Relaxed surfaces of Mn3FeCo4As2 (I4/mmm)

Miller indices refer to the conventional cell with roughly a = 4.0 Å, c = 16.9 Å. A slab's termination, or an adsorbate's site, needn't be the most stable one. Unless it was free, the lattice is the bulk crystal's, which may come from another functional.

A (001) slab (4 As, 8 Co, 2 Fe and 6 Mn atoms), relaxed in r2SCAN:
20
Lattice="3.9407 0 0 0 3.9407 0 0 0 29.0619" pbc="T T F"
As 0 0 7.342
Mn 1.97 1.97 7.274
Co 1.97 0 8.819
Co 0 1.97 8.819
Mn 0 0 10.259
Fe 1.97 1.97 10.277
Co 1.97 0 11.72
Co 0 1.97 11.72
As 0 0 13.101
Mn 1.97 1.97 13.394
Mn 0 0 15.668
As 1.97 1.97 15.961
Co 1.97 0 17.342
Co 0 1.97 17.342
Fe 0 0 18.785
Mn 1.97 1.97 18.803
Co 1.97 0 20.243
Co 0 1.97 20.243
As 1.97 1.97 21.72
Mn 0 0 21.788
